Relaxed crystal structures

La2Cu2I (P-6m2), relaxed in r2SCAN+rVV10:
{"group": "P-6m2", "cell": {"a": 4.243, "c": 8.686}, "sites": [["La", "2g", 0, 0, 0.2097], ["Cu", "1c", "1/3", "2/3", 0], ["Cu", "1e", "2/3", "1/3", 0], ["I", "1d", "1/3", "2/3", 0.5]]}

La2Ni2I (P-6m2), relaxed in r2SCAN+rVV10:
{"group": "P-6m2", "cell": {"a": 4.097, "c": 8.808}, "sites": [["La", "2g", 0, 0, 0.209], ["Ni", "1c", "1/3", "2/3", 0], ["Ni", "1e", "2/3", "1/3", 0], ["I", "1d", "1/3", "2/3", 0.5]]}

La2Al2I (P-6m2), relaxed in r2SCAN+rVV10:
{"group": "P-6m2", "cell": {"a": 4.373, "c": 8.872}, "sites": [["La", "2g", 0, 0, 0.2371], ["Al", "1c", "1/3", "2/3", 0], ["Al", "1e", "2/3", "1/3", 0], ["I", "1d", "1/3", "2/3", 0.5]]}

La2Cu2Br (P-6m2), relaxed in r2SCAN+rVV10:
{"group": "P-6m2", "cell": {"a": 4.197, "c": 8.356}, "sites": [["La", "2g", 0, 0, 0.2206], ["Cu", "1c", "1/3", "2/3", 0], ["Cu", "1e", "2/3", "1/3", 0], ["Br", "1d", "1/3", "2/3", 0.5]]}

La2CuAgI (P-6m2), relaxed in r2SCAN+rVV10:
{"group": "P-6m2", "cell": {"a": 4.414, "c": 8.592}, "sites": [["La", "2g", 0, 0, 0.2158], ["Cu", "1c", "1/3", "2/3", 0], ["Ag", "1e", "2/3", "1/3", 0], ["I", "1d", "1/3", "2/3", 0.5]]}

LaI (P63/mmc), relaxed in r2SCAN+rVV10:
{"group": "P6_3/mmc", "cell": {"a": 3.945, "c": 9.733}, "sites": [["La", "2a", 0, 0, 0], ["I", "2c", "1/3", "2/3", 0.25]]}

LiLaI2 (P-3m1), relaxed in r2SCAN+rVV10:
{"group": "P-3m1", "cell": {"a": 4.023, "c": 8.366}, "sites": [["La", "1a", 0, 0, 0], ["Li", "1b", 0, 0, 0.5], ["I", "2d", "1/3", "2/3", 0.2896]]}

LiLaI2 (P3m1), relaxed in r2SCAN+rVV10:
{"group": "P3m1", "cell": {"a": 4.062, "c": 8.882}, "sites": [["La", "1a", 0, 0, 0], ["I", "1b", "1/3", "2/3", 0.2609], ["I", "1c", "2/3", "1/3", 0.718], ["Li", "1b", "1/3", "2/3", 0.5586]]}

LiLaI2 (R-3m), relaxed in r2SCAN+rVV10:
{"group": "R-3m", "cell": {"a": 4.015, "c": 25.282}, "sites": [["La", "3a", 0, 0, 0], ["Li", "3b", 0, 0, 0.5], ["I", "6c", 0, 0, 0.2365]]}

LiLaI2 (P-6m2), relaxed in r2SCAN+rVV10:
{"group": "P-6m2", "cell": {"a": 4.03, "c": 16.686}, "sites": [["La", "2g", 0, 0, 0.1433], ["Li", "2g", 0, 0, 0.394], ["I", "1c", "1/3", "2/3", 0], ["I", "2i", "2/3", "1/3", 0.2889], ["I", "1d", "1/3", "2/3", 0.5]]}

Li2LaI3 (R-3m), relaxed in r2SCAN:
{"group": "R-3m", "cell": {"a": 4.104, "c": 35.754}, "sites": [["La", "3a", 0, 0, 0], ["Li", "6c", 0, 0, 0.1171], ["I", "6c", 0, 0, 0.2656], ["I", "3b", 0, 0, 0.5]]}

NaLa3I4 (P-3m1), relaxed in r2SCAN+rVV10:
{"group": "P-3m1", "cell": {"a": 4.011, "c": 18.619}, "sites": [["La", "1a", 0, 0, 0], ["La", "2c", 0, 0, 0.2579], ["Na", "1b", 0, 0, 0.5], ["I", "2d", "1/3", "2/3", 0.129], ["I", "2d", "2/3", "1/3", 0.3879]]}

NaLa3I4 (P-3m1), relaxed in PBEsol:
{"group": "P-3m1", "cell": {"a": 3.971, "c": 18.333}, "sites": [["La", "1a", 0, 0, 0], ["La", "2c", 0, 0, 0.2545], ["Na", "1b", 0, 0, 0.5], ["I", "2d", "1/3", "2/3", 0.1273], ["I", "2d", "2/3", "1/3", 0.3819]]}

NaLa3I4 (P-3m1), relaxed in r2SCAN:
{"group": "P-3m1", "cell": {"a": 4.044, "c": 18.753}, "sites": [["La", "1a", 0, 0, 0], ["La", "2c", 0, 0, 0.2578], ["Na", "1b", 0, 0, 0.5], ["I", "2d", "1/3", "2/3", 0.129], ["I", "2d", "2/3", "1/3", 0.3875]]}

LiLaI2 (P-6m2), relaxed in r2SCAN:
{"group": "P-6m2", "cell": {"a": 4.058, "c": 16.881}, "sites": [["La", "2g", 0, 0, 0.1423], ["Li", "2h", "1/3", "2/3", 0.3949], ["I", "1c", "1/3", "2/3", 0], ["I", "2i", "2/3", "1/3", 0.2888], ["I", "1b", 0, 0, 0.5]]}

Y2Cu2I (P-6m2), relaxed in r2SCAN:
{"group": "P-6m2", "cell": {"a": 4.13, "c": 8.25}, "sites": [["Y", "2g", 0, 0, 0.206], ["Cu", "1c", "1/3", "2/3", 0], ["Cu", "1e", "2/3", "1/3", 0], ["I", "1d", "1/3", "2/3", 0.5]]}

Li2LaI3 (R-3m), relaxed in r2SCAN+rVV10:
{"group": "R-3m", "cell": {"a": 4.071, "c": 35.432}, "sites": [["La", "3a", 0, 0, 0], ["Li", "6c", 0, 0, 0.1171], ["I", "6c", 0, 0, 0.2654], ["I", "3b", 0, 0, 0.5]]}
